Relaxed surfaces of Cu6Ge (R-3m)

Miller indices refer to the conventional cell with roughly a = 4.1 Å, c = 17.8 Å. A slab's termination, or an adsorbate's site, needn't be the most stable one. Unless it was free, the lattice is the bulk crystal's, which may come from another functional.

A (0001) slab (18 Cu and 3 Ge atoms), relaxed in r2SCAN with the first 9 atoms held:
21
Lattice="4.0754 0 0 -2.0377 3.5294 0 0 0 30.8188" pbc="T T F"
Cu 0 0 12.071
Ge 0 2.353 12.909
Cu 2.038 1.176 13.747
Cu 0 0 14.621
Cu 0 2.353 15.421
Cu 2.038 1.176 16.236
Cu 0 0 17.036
Cu 0 2.353 17.91
Ge 2.038 1.176 18.748
Ge 0 0 7.201
Cu 0 2.353 7.874
Cu 2.038 1.176 8.671
Cu 0 0 9.635
Cu 0 2.353 10.358
Cu 2.038 1.176 11.158
Cu 0 0 19.656
Cu 0 2.353 20.43
Cu 2.038 1.176 21.207
Cu 0 0 22.235
Cu 0 2.353 22.853
Cu 2.038 1.176 23.527

A (0001) slab (36 Cu and 6 Ge atoms), relaxed in r2SCAN with the first 20 atoms held:
42
Lattice="4.0754 0 0 0 7.0589 0 0 0 31.6566" pbc="T T F"
Cu 0 0 12.071
Cu 2.038 3.529 12.071
Ge 0 2.353 12.909
Ge 2.038 5.882 12.909
Cu 2.038 1.176 13.747
Cu 0 4.706 13.747
Cu 0 0 14.621
Cu 2.038 3.529 14.621
Cu 0 2.353 15.421
Cu 2.038 5.882 15.421
Cu 2.038 1.176 16.236
Cu 0 4.706 16.236
Cu 0 0 17.036
Cu 2.038 3.529 17.036
Cu 0 2.353 17.91
Cu 2.038 5.882 17.91
Ge 2.038 1.176 18.748
Ge 0 4.706 18.748
Cu 0 0 19.586
Cu 2.038 3.529 19.586
Ge 0 6.786 7.319
Cu 2.038 5.508 7.81
Cu 0 2.165 8.13
Cu 2.038 0.836 8.543
Cu 0 4.615 8.813
Cu 2.038 3.299 9.327
Cu 0 0.034 9.726
Cu 2.038 5.732 10.276
Cu 0 2.444 10.489
Cu 2.038 1.118 11.072
Cu 0 4.757 11.25
Cu 0 2.302 20.407
Cu 2.038 5.941 20.585
Cu 0 4.615 21.168
Cu 2.038 1.327 21.38
Cu 0 7.025 21.93
Cu 2.038 3.759 22.33
Cu 0 2.444 22.844
Cu 2.038 6.223 23.113
Cu 0 4.894 23.526
Cu 2.038 1.551 23.847
Ge 0 0.273 24.338

A (11-20) slab (36 Cu and 6 Ge atoms), relaxed in r2SCAN with the first 14 atoms held:
42
Lattice="6.2952 0 0 -2.6384 6.5473 0 0 0 24.3286" pbc="T T F"
Ge 0 0 11.145
Cu 2.33 0.939 11.145
Cu 4.639 1.869 11.145
Cu 0.708 2.822 11.145
Cu 2.948 3.725 11.145
Cu -0.982 4.678 11.145
Cu 1.327 5.608 11.145
Cu 4.268 0.451 13.183
Cu 0.337 1.404 13.183
Cu 2.646 2.335 13.183
Ge -1.319 3.274 13.183
Cu 1.01 4.212 13.183
Cu 3.319 5.143 13.183
Cu -0.611 6.096 13.183
Ge 0 0 6.797
Cu 2.262 0.922 7.136
Cu 4.629 1.747 7.127
Cu -0.972 4.801 7.127
Cu 1.394 5.625 7.136
Cu 0.66 2.869 7.16
Cu 2.997 3.678 7.16
Ge -1.319 3.274 9.034
Cu 0.303 1.326 9.07
Cu 2.613 2.311 9.129
Cu 1.044 4.236 9.129
Cu 3.353 5.221 9.07
Cu 4.255 0.448 9.16
Cu -0.599 6.099 9.16
Cu 2.363 0.962 15.199
Cu 0.721 2.826 15.168
Cu 2.936 3.721 15.168
Cu 1.294 5.585 15.199
Ge 0 0 15.295
Cu 4.673 1.948 15.259
Cu -1.016 4.599 15.259
Cu 4.316 0.405 17.169
Cu 0.347 1.527 17.201
Cu 2.713 2.352 17.192
Cu 0.943 4.196 17.192
Cu 3.309 5.02 17.201
Cu -0.66 6.142 17.169
Ge -1.319 3.274 17.532

A (10-17) slab (30 Cu and 5 Ge atoms), relaxed in r2SCAN with the first 7 atoms held:
35
Lattice="4.0754 0 0 -2.0377 10.0952 0 0 0 22.3767" pbc="T T F"
Cu 2.038 0.03 11.153
Cu 0 1.453 11.181
Cu 2.038 2.884 11.196
Cu 0 4.306 11.224
Cu 2.038 5.772 11.191
Ge 0 7.216 11.188
Cu 2.038 8.66 11.185
Ge 0.136 1.466 6.932
Cu 2.172 0.08 7.145
Cu 2.17 2.82 7.1
Cu 0.128 4.357 7.151
Cu 2.168 5.828 7.188
Cu 0.136 7.251 7.207
Cu 2.174 8.684 7.185
Cu 0.24 0.065 9.134
Cu 0.248 2.827 9.142
Ge 2.279 4.287 9.101
Cu 2.29 7.278 9.135
Cu 0.251 8.722 9.143
Cu 2.285 1.438 9.221
Cu 0.252 5.779 9.181
Cu 1.789 1.51 13.235
Cu -0.247 2.899 13.156
Cu 1.798 4.272 13.243
Cu -0.251 5.71 13.234
Cu 1.785 7.155 13.242
Cu -0.252 8.653 13.196
Ge 3.835 0.05 13.275
Cu -0.134 4.257 15.231
Cu 1.901 5.748 15.191
Cu -0.136 7.181 15.169
Cu 1.907 8.604 15.189
Cu -0.128 10.075 15.226
Cu -0.133 1.517 15.276
Ge 1.902 2.871 15.444

A (10-14) slab (24 Cu and 4 Ge atoms), relaxed in r2SCAN with the first 10 atoms held:
28
Lattice="4.0754 0 0 0 7.4992 0 0 0 24.7278" pbc="T T F"
Cu 2.038 1.679 10.6
Ge 0 3.07 10.99
Cu 2.038 4.46 11.38
Cu 0 5.879 11.748
Cu 2.038 7.24 12.162
Cu 0 1.114 12.566
Cu 2.038 2.475 12.98
Cu 0 3.894 13.348
Ge 2.038 5.284 13.738
Cu 0 6.675 14.128
Cu 0 4.296 7.318
Cu 2.038 5.66 7.649
Cu 0 7.001 7.935
Ge 2.038 0.849 8.102
Cu 0 2.117 8.573
Cu 2.038 3.538 8.795
Cu 0 5.036 9.497
Cu 2.038 6.471 9.895
Cu 0 0.284 10.283
Cu 2.038 0.57 14.445
Cu 0 1.883 14.833
Cu 2.038 3.318 15.231
Cu 0 4.816 15.933
Cu 2.038 6.237 16.155
Ge 0 0.006 16.626
Cu 2.038 1.353 16.792
Cu 0 2.694 17.079
Cu 2.038 4.058 17.41

A (0 1 -1 14) slab (54 Cu and 9 Ge atoms), relaxed in r2SCAN:
63
Lattice="4.0754 0 0 0 17.4751 0 0 0 23.6565" pbc="T T F"
Cu 0 3.093 7.341
Cu 0 5.663 7.296
Ge 0 8.115 7.295
Cu 0 0.583 7.433
Cu 0 10.576 7.403
Cu 0 13.049 7.402
Cu 0 15.571 7.389
Ge 2.038 4.4 7.674
Cu 2.038 1.899 8.111
Cu 2.038 6.876 8.083
Cu 2.038 14.335 8.07
Cu 2.038 16.831 8.101
Cu 2.038 9.366 8.175
Cu 2.038 11.863 8.17
Cu 0 4.353 9.489
Cu 0 6.811 9.529
Cu 0 11.779 9.55
Cu 0 14.28 9.491
Ge 0 1.824 9.579
Cu 0 9.285 9.578
Cu 0 16.763 9.572
Cu 2.038 8.192 10.504
Cu 2.038 10.682 10.511
Cu 2.038 0.755 10.588
Cu 2.038 3.292 10.6
Cu 2.038 5.743 10.573
Cu 2.038 13.234 10.565
Ge 2.038 15.759 10.687
Cu 0 4.998 11.78
Cu 0 7.489 11.772
Cu 0 10.022 11.838
Ge 0 12.506 11.828
Cu 0 14.989 11.819
Cu 0 0.047 11.885
Cu 0 2.539 11.876
Ge 2.038 9.253 12.97
Cu 2.038 1.794 13.083
Cu 2.038 4.245 13.056
Cu 2.038 6.781 13.069
Cu 2.038 11.778 13.091
Cu 2.038 14.33 13.146
Cu 2.038 16.82 13.153
Cu 0 0.726 14.127
Ge 0 5.712 14.077
Cu 0 8.249 14.084
Cu 0 13.233 14.107
Cu 0 15.727 14.079
Cu 0 3.184 14.167
Cu 0 10.732 14.165
Cu 2.038 5.637 15.545
Cu 2.038 13.149 15.487
Cu 2.038 15.646 15.481
Cu 2.038 0.661 15.573
Cu 2.038 8.181 15.555
Cu 2.038 10.677 15.586
Ge 2.038 3.136 15.983
Cu 0 6.953 16.223
Cu 0 4.444 16.316
Cu 0 9.441 16.267
Cu 0 11.963 16.254
Cu 0 14.436 16.253
Cu 0 1.874 16.361
Ge 0 16.896 16.362

A (21-37) slab (54 Cu and 9 Ge atoms), relaxed in r2SCAN:
63
Lattice="8.5351 0 0 -1.7241 8.3591 0 0 0 23.5985" pbc="T T F"
Ge 6.596 0.833 7.212
Cu 7.319 3.179 7.332
Cu -0.473 5.615 7.347
Cu 4.189 6.837 7.338
Cu 2.755 1.992 7.375
Cu 3.496 4.415 7.395
Cu 0.308 7.98 7.379
Ge 1.14 3.786 7.74
Cu 6.503 7.405 8
Cu 4.317 0.214 8.142
Cu 0.41 1.416 8.051
Cu 5.055 2.568 8.111
Cu 5.791 4.993 8.127
Cu 1.843 6.173 8.107
Cu 2.393 0.822 9.51
Cu 3.084 3.196 9.513
Cu -0.725 4.416 9.467
Ge 3.852 5.691 9.503
Cu -0.107 6.827 9.502
Cu 4.577 8.066 9.548
Cu 7.009 2.068 9.57
Cu 5.382 3.716 10.412
Ge 0.02 0.109 10.517
Cu 1.503 4.855 10.452
Cu 4.684 1.286 10.615
Cu 0.74 2.472 10.617
Cu 6.123 6.097 10.6
Cu 2.177 7.259 10.553
Cu 7.472 3.78 11.728
Cu -0.157 6.058 11.744
Cu 2.174 0.159 11.804
Ge 2.919 2.589 11.799
Cu 3.664 5.019 11.794
Cu 6.902 1.398 11.87
Cu 4.271 7.479 11.854
Cu 5.098 2.706 12.982
Cu 1.154 3.892 12.983
Cu 1.937 6.278 13.046
Cu 6.526 7.44 12.999
Cu 4.335 0.323 13.146
Ge 5.818 5.069 13.081
Cu 0.456 1.462 13.187
Cu 7.364 3.11 14.029
Cu 6.563 0.762 14.131
Cu 2.754 1.982 14.086
Cu 3.445 4.356 14.089
Cu -0.463 5.472 14.05
Cu 4.221 6.71 14.097
Ge 0.262 7.846 14.095
Cu 0.047 0.185 15.471
Cu 0.783 2.61 15.488
Cu 5.428 3.762 15.547
Cu 1.521 4.964 15.457
Cu 2.271 7.364 15.492
Cu 6.146 6.132 15.598
Ge 4.698 1.392 15.859
Cu 2.342 0.763 16.204
Cu 3.083 3.186 16.224
Cu 3.806 5.557 16.22
Cu 7.054 1.999 16.266
Cu -0.075 6.7 16.261
Cu 4.587 7.922 16.251
Ge -0.758 4.345 16.386

A (10-10) slab (54 Cu and 9 Ge atoms), relaxed in r2SCAN with the first 21 atoms held:
63
Lattice="4.0754 0 0 0 17.5166 0 0 0 23.5518" pbc="T T F"
Ge 2.038 0 10.599
Cu 2.038 2.512 10.599
Cu 2.038 5.001 10.599
Cu 2.038 7.551 10.599
Cu 2.038 9.966 10.599
Cu 2.038 12.516 10.599
Cu 2.038 15.005 10.599
Cu 0 0.838 11.776
Cu 0 3.327 11.776
Ge 0 5.839 11.776
Cu 0 8.351 11.776
Cu 0 10.84 11.776
Cu 0 13.39 11.776
Cu 0 15.805 11.776
Cu 2.038 1.712 12.952
Cu 2.038 4.127 12.952
Cu 2.038 6.677 12.952
Cu 2.038 9.166 12.952
Ge 2.038 11.678 12.952
Cu 2.038 14.189 12.952
Cu 2.038 16.679 12.952
Ge 0 0.159 7.131
Cu 0 2.635 7.327
Cu 0 15.202 7.316
Cu 0 5.113 7.38
Cu 0 7.695 7.367
Cu 0 10.185 7.365
Cu 0 12.726 7.353
Ge 2.038 6.39 7.878
Cu 2.038 1.366 8.024
Cu 2.038 3.87 8.128
Cu 2.038 8.894 8.058
Cu 2.038 11.413 8.074
Cu 2.038 13.93 8.086
Cu 2.038 16.417 8.058
Cu 0 1.457 9.466
Cu 0 3.894 9.487
Cu 0 6.448 9.509
Cu 0 8.974 9.499
Ge 0 11.511 9.494
Cu 0 14.045 9.485
Cu 0 16.51 9.477
Cu 0 5.23 14.043
Ge 0 0.167 14.058
Cu 0 2.704 14.053
Cu 0 7.784 14.065
Cu 0 10.22 14.085
Cu 0 12.685 14.074
Cu 0 15.149 14.067
Cu 2.038 7.808 15.424
Cu 2.038 0.265 15.478
Cu 2.038 2.784 15.493
Cu 2.038 10.311 15.528
Cu 2.038 12.777 15.494
Cu 2.038 15.264 15.466
Ge 2.038 5.288 15.673
Cu 0 1.492 16.187
Cu 0 3.983 16.185
Cu 0 6.565 16.171
Cu 0 9.043 16.224
Cu 0 13.993 16.236
Cu 0 16.469 16.199
Ge 0 11.519 16.421

A (10-11) slab (24 Cu and 4 Ge atoms), relaxed in r2SCAN with the first 10 atoms held:
28
Lattice="4.0754 0 0 -2.0377 5.9562 0 0 0 27.476" pbc="T T F"
Cu 2.038 5.6 11.511
Cu 2.038 3.159 12.002
Ge 2.038 0.697 12.498
Cu 0 4.191 12.994
Cu 0 1.751 13.486
Cu 2.038 5.208 13.99
Cu 2.038 2.84 14.467
Cu 2.038 0.341 14.97
Cu 0 3.857 15.462
Ge 0 1.394 15.958
Cu 2.038 4.212 7.423
Cu 2.038 1.796 7.755
Cu 0 5.298 8.22
Cu 0 2.954 8.377
Ge 0 0.553 8.501
Cu 2.038 3.535 9.667
Cu 2.038 0.997 10.108
Cu 0 4.514 10.601
Cu 0 2.134 10.89
Cu 2.038 4.852 16.509
Cu 2.038 2.404 17.019
Cu 0 5.932 17.359
Cu 0 3.542 17.819
Cu 0 0.884 18.585
Cu 2.038 4.294 19.013
Ge 2.038 1.919 19.607
Cu 0 5.487 19.684
Cu 0 3.068 20.132

A (01-12) slab (24 Cu and 4 Ge atoms), relaxed in r2SCAN with the first 10 atoms held:
28
Lattice="4.0754 0 0 0 6.2952 0 0 0 26.7696" pbc="T T F"
Cu 2.038 5.684 11.297
Ge 0 3.657 11.748
Cu 2.038 1.629 12.199
Cu 0 5.986 12.687
Cu 2.038 3.994 13.152
Cu 0 2 13.617
Cu 2.038 0.008 14.083
Cu 0 4.365 14.57
Ge 2.038 2.338 15.022
Cu 0 0.31 15.473
Cu 0 4.376 7.391
Cu 2.038 2.922 7.794
Cu 0 0.641 8.028
Ge 2.038 5.397 8.056
Cu 0 2.762 9.122
Cu 2.038 1.083 9.451
Cu 0 5.242 9.852
Cu 2.038 3.456 10.325
Cu 0 1.222 10.903
Cu 2.038 4.773 15.866
Cu 0 2.538 16.445
Cu 2.038 0.752 16.918
Cu 0 4.911 17.319
Cu 2.038 3.232 17.647
Ge 0 0.597 18.714
Cu 2.038 5.354 18.741
Cu 0 3.073 18.976
Cu 2.038 1.618 19.379

A (11-23) slab (72 Cu and 12 Ge atoms), relaxed in r2SCAN with the first 30 atoms held:
84
Lattice="7.0589 0 0 -2.353 12.3685 0 0 0 25.6836" pbc="T T F"
Ge 0 1.343 10.918
Ge -1.176 7.527 10.918
Cu 4.706 0.552 11.194
Cu 3.529 6.736 11.194
Cu 1.176 5.911 11.482
Cu 0 12.095 11.482
Cu 5.882 5.156 11.745
Cu 4.706 11.34 11.745
Cu 3.529 4.386 12.014
Cu 2.353 10.57 12.014
Cu 1.176 3.631 12.278
Cu 0 9.815 12.278
Cu 5.882 2.805 12.566
Cu 4.706 8.99 12.566
Ge 3.529 2.014 12.842
Ge 2.353 8.199 12.842
Cu 1.176 1.223 13.118
Cu 0 7.407 13.118
Cu 5.882 0.398 13.406
Cu 4.706 6.582 13.406
Cu 2.353 5.827 13.669
Cu 1.176 12.011 13.669
Cu 0 5.057 13.938
Cu -1.176 11.241 13.938
Cu 4.706 4.302 14.202
Cu 3.529 10.486 14.202
Cu 2.353 3.477 14.49
Cu 1.176 9.661 14.49
Ge 0 2.686 14.766
Ge -1.176 8.87 14.766
Ge -2.258 12.195 7.166
Cu 2.474 11.522 7.525
Cu 3.666 5.335 7.629
Cu 1.271 4.466 7.84
Cu -0.026 10.819 7.768
Cu 5.889 3.839 8.042
Cu 4.687 9.908 7.998
Cu 2.281 9.243 8.249
Cu 1.039 2.096 8.266
Cu 3.472 3.041 8.285
Ge 2.047 6.9 8.424
Cu -0.145 8.447 8.423
Cu 5.743 1.409 8.546
Ge 3.393 0.692 8.709
Cu 4.491 7.529 8.746
Cu -0.063 6.057 9.219
Cu -1.164 12.262 9.385
Cu 3.59 11.445 9.633
Cu 4.782 5.221 9.67
Cu 2.433 4.638 9.888
Cu 1.214 10.725 9.864
Cu 0.12 3.699 10.07
Cu -1.153 9.896 10.117
Cu 4.8 2.911 10.365
Cu 3.543 9.147 10.38
Cu 2.376 2.159 10.555
Cu 1.222 8.26 10.556
Cu 4.66 1.952 15.127
Cu 3.506 8.054 15.128
Cu 2.339 1.066 15.304
Cu 1.082 7.301 15.319
Cu -0.024 0.317 15.567
Cu 5.762 6.514 15.614
Cu 3.449 5.575 15.795
Cu 2.315 11.856 15.82
Cu 1.1 4.992 16.013
Cu -0.061 11.136 16.051
Cu 4.693 10.319 16.299
Cu 5.945 4.156 16.464
Cu 1.391 2.684 16.937
Ge 2.49 9.521 16.975
Cu 0.14 8.803 17.138
Cu 6.028 1.766 17.261
Ge 3.836 3.313 17.26
Cu 3.602 0.97 17.435
Cu 2.411 7.171 17.399
Cu 4.843 8.117 17.418
Cu -0.007 6.374 17.642
Cu 1.195 0.305 17.686
Cu 4.612 5.747 17.843
Cu 3.555 11.762 17.915
Cu 2.217 4.878 18.055
Cu 1.055 11.059 18.158
Ge -1.272 10.386 18.518

A (01-18) slab (36 Cu and 6 Ge atoms), relaxed in r2SCAN with the first 16 atoms held:
42
Lattice="4.0754 0 0 0 11.0759 0 0 0 25.4953" pbc="T T F"
Cu 0 9.058 10.791
Cu 2.038 2.255 10.983
Cu 0 6.598 11.289
Cu 2.038 10.909 11.544
Ge 0 4.157 11.817
Cu 2.038 8.48 12.091
Cu 0 1.716 12.346
Cu 2.038 6.059 12.652
Cu 0 10.331 12.843
Cu 2.038 3.599 13.15
Cu 0 7.91 13.404
Ge 2.038 1.158 13.678
Cu 0 5.481 13.952
Cu 2.038 9.792 14.206
Cu 0 3.06 14.512
Cu 2.038 7.332 14.704
Cu 0 3.936 7.332
Cu 0 1.54 7.801
Cu 2.038 5.401 7.854
Ge 0 10.225 8.144
Cu 2.038 3.037 8.35
Cu 0 7.853 8.638
Cu 2.038 0.678 8.914
Cu 0 5.427 9.159
Cu 2.038 9.392 9.369
Cu 0 2.937 9.742
Ge 2.038 7.028 9.761
Cu 0 0.454 10.282
Cu 2.038 4.66 10.476
Cu 0 0.655 15.02
Cu 2.038 4.861 15.213
Ge 0 9.362 15.734
Cu 2.038 2.378 15.753
Cu 0 6.998 16.126
Cu 2.038 10.963 16.336
Cu 0 4.636 16.582
Cu 2.038 8.537 16.857
Cu 0 2.277 17.146
Ge 2.038 6.165 17.352
Cu 0 10.989 17.641
Cu 2.038 3.774 17.694
Cu 2.038 1.379 18.163

A (01-15) slab (60 Cu and 10 Ge atoms), relaxed in r2SCAN with the first 28 atoms held:
70
Lattice="4.0754 0 0 0 16.5765 0 0 0 26.572" pbc="T T F"
Ge 0 0.773 10.98
Ge 2.038 9.062 10.98
Cu 2.038 2.814 11.366
Cu 0 11.103 11.366
Cu 0 4.787 11.684
Cu 2.038 13.076 11.684
Cu 2.038 6.801 12.043
Cu 0 15.09 12.043
Cu 2.038 0.529 12.403
Cu 0 8.817 12.403
Cu 0 2.543 12.763
Cu 2.038 10.831 12.763
Cu 2.038 4.516 13.08
Cu 0 12.804 13.08
Ge 0 6.557 13.466
Ge 2.038 14.845 13.466
Cu 0 0.309 13.852
Cu 2.038 8.598 13.852
Cu 2.038 2.282 14.17
Cu 0 10.571 14.17
Cu 0 4.297 14.529
Cu 2.038 12.585 14.529
Cu 2.038 6.312 14.89
Cu 0 14.6 14.89
Cu 2.038 0.038 15.249
Cu 0 8.326 15.249
Cu 0 2.011 15.567
Cu 2.038 10.299 15.567
Ge 2.038 1.406 7.041
Cu 0 0.138 7.091
Cu 0 2.682 7.438
Cu 2.038 5.676 7.707
Cu 0 14.045 7.65
Cu 2.038 15.604 7.892
Cu 0 7.208 7.975
Ge 0 11.692 8.499
Cu 2.038 3.365 8.584
Cu 0 4.964 8.8
Cu 2.038 13.341 8.864
Cu 2.038 7.529 9.206
Cu 0 15.691 9.307
Cu 0 9.348 9.44
Cu 2.038 1.01 9.566
Cu 2.038 11.157 9.856
Cu 0 2.916 9.963
Cu 2.038 5.109 10.279
Cu 0 13.373 10.323
Cu 0 6.973 10.515
Cu 2.038 15.235 10.567
Ge 0 12.251 15.902
Ge 2.038 4.114 16
Cu 0 6.033 16.387
Cu 2.038 14.452 16.36
Cu 0 16.346 16.634
Cu 2.038 8.159 16.662
Cu 2.038 1.873 17.03
Cu 0 10.016 17.018
Cu 0 3.566 17.405
Cu 2.038 12.108 17.386
Cu 0 13.92 17.632
Cu 2.038 6.099 17.84
Cu 0 7.804 18.069
Cu 2.038 16.289 18.078
Ge 2.038 9.861 18.499
Ge 0 1.426 18.589
Cu 2.038 3.811 18.713
Cu 0 11.719 18.739
Cu 0 5.408 18.908
Cu 2.038 14.004 18.968
Cu 0 15.635 19.23

A (20-25) slab (42 Cu and 7 Ge atoms), relaxed in r2SCAN with the first 20 atoms held:
49
Lattice="4.0754 0 0 -2.0377 13.0757 0 0 0 25.6014" pbc="T T F"
Cu 0 7.021 10.651
Cu 0 11.798 10.88
Cu 2.038 3.501 11.107
Cu 2.038 8.331 11.309
Ge 0 0 11.553
Cu 0 4.744 11.798
Cu 0 9.575 11.999
Cu 2.038 1.278 12.227
Cu 2.038 6.054 12.456
Cu 2.038 10.832 12.683
Cu 0 2.587 12.885
Ge 0 7.332 13.129
Cu 0 12.076 13.374
Cu 2.038 3.831 13.576
Cu 2.038 8.609 13.803
Cu 0 0.31 14.032
Cu 0 5.089 14.259
Cu 0 9.919 14.461
Ge 2.038 1.588 14.705
Cu 2.038 6.332 14.95
Cu 0.002 9.134 7.353
Cu 2.039 10.451 7.829
Cu 0.001 2.011 8.199
Ge 0.002 11.672 8.238
Cu 0.001 6.845 8.283
Cu 2.038 3.272 8.719
Cu 2.039 8.173 8.713
Cu 2.039 12.736 9.045
Cu 0.001 4.465 9.341
Ge 2.039 5.793 9.44
Cu 2.039 0.983 9.507
Cu 0.001 9.302 9.653
Cu 2.038 10.521 10.286
Cu 0.001 2.227 10.503
Cu 2.038 11.116 15.077
Cu -0.001 2.809 15.448
Cu 0 7.633 15.807
Cu 0 12.435 15.751
Cu 2.036 4.162 15.917
Ge 2.039 8.93 16.475
Cu 0 0.607 16.783
Cu -0.001 5.236 16.835
Cu 0.001 10.19 16.909
Cu 2.038 1.937 17.202
Cu 2.036 6.597 17.269
Cu 2.039 11.376 17.479
Ge 0 3.004 18.064
Cu 0 12.635 18.051
Cu 2.038 4.309 18.258

A (11-26) slab (42 Cu and 7 Ge atoms), relaxed in r2SCAN with the first 19 atoms held:
49
Lattice="7.0589 0 0 2.353 7.1205 0 0 0 26.0482" pbc="T T F"
Cu 2.353 4.515 10.87
Ge 5.882 1.289 11.103
Cu 4.706 5.184 11.336
Cu 1.176 1.976 11.583
Cu 7.059 5.839 11.794
Cu 3.529 2.693 12.083
Cu 2.353 6.556 12.294
Cu 5.882 3.349 12.541
Ge 2.353 0.123 12.774
Cu 8.235 4.017 13.007
Cu 4.706 0.81 13.254
Cu 3.529 4.673 13.465
Cu 7.059 1.527 13.754
Cu 5.882 5.39 13.965
Cu 2.353 2.182 14.212
Ge 8.235 6.077 14.445
Cu 4.706 2.851 14.678
Cu 3.529 6.764 14.924
Cu 7.059 3.507 15.136
Cu 6.938 6.157 7.377
Ge 5.924 3.708 7.804
Cu 2.281 6.773 7.769
Cu 2.39 0.286 8.131
Cu 4.859 1.258 8.347
Cu 8.274 4.362 8.336
Cu 3.646 4.911 8.62
Cu 7.28 1.873 8.82
Ge 2.583 2.537 9.029
Cu 5.837 5.624 9.35
Cu 8.108 6.4 9.718
Cu 4.741 3.149 9.977
Cu 3.433 6.939 10.102
Cu 7.071 3.816 10.453
Cu 3.476 0.689 10.56
Cu 3.575 0.298 15.425
Cu 2.275 4.207 15.66
Cu 5.946 1.04 15.892
Ge 4.66 4.882 16.128
Cu 1.251 1.755 16.291
Cu 3.611 2.335 16.675
Cu 6.921 5.515 16.74
Cu 2.157 6.229 17.196
Cu 5.842 3.113 17.371
Cu 4.586 6.905 17.495
Cu 4.678 0.6 17.906
Ge 8.091 3.83 18.05
Cu 3.403 4.284 18.096
Cu 7.12 1.234 18.26
Cu 2.422 1.926 18.635

A (02-21) slab (36 Cu and 6 Ge atoms), relaxed in r2SCAN with the first 16 atoms held:
42
Lattice="4.0754 0 0 -2.0377 11.7369 0 0 0 24.4255" pbc="T T F"
Cu 0 0.362 10.332
Cu 0 2.839 10.582
Ge 0 5.338 10.833
Cu 0 7.837 11.085
Cu 0 10.314 11.335
Cu 2.038 1.114 11.59
Cu 2.038 3.517 11.832
Cu 2.038 6.053 12.088
Cu 2.038 8.53 12.337
Ge 2.038 11.029 12.589
Cu 0 1.792 12.841
Cu 0 4.268 13.091
Cu 0 6.805 13.346
Cu 0 9.208 13.588
Cu 2.038 0.008 13.844
Cu 2.038 2.485 14.093
Cu 2.038 3.254 7.442
Ge 2.038 5.818 7.434
Ge 2.038 0.328 7.774
Cu 2.038 8.339 7.894
Cu 0 1.761 8.093
Cu 2.038 10.863 8.08
Cu 0 4.384 8.223
Cu 0 6.923 8.445
Cu 0 9.561 8.751
Cu 2.038 2.037 9.477
Cu 2.038 4.522 9.641
Cu 2.038 6.999 9.887
Cu 2.038 9.476 10.114
Ge 2.038 5.063 14.288
Cu 2.038 7.596 14.536
Cu 2.038 10.05 14.765
Cu 0 0.745 14.932
Cu 0 2.925 15.635
Cu 0 5.386 15.704
Cu 0 7.881 15.94
Cu 2.038 1.243 16.257
Cu 2.038 3.902 16.397
Ge 0 10.343 16.485
Cu 2.038 6.422 16.619
Cu 2.038 8.888 16.868
Cu 2.038 11.488 17.034
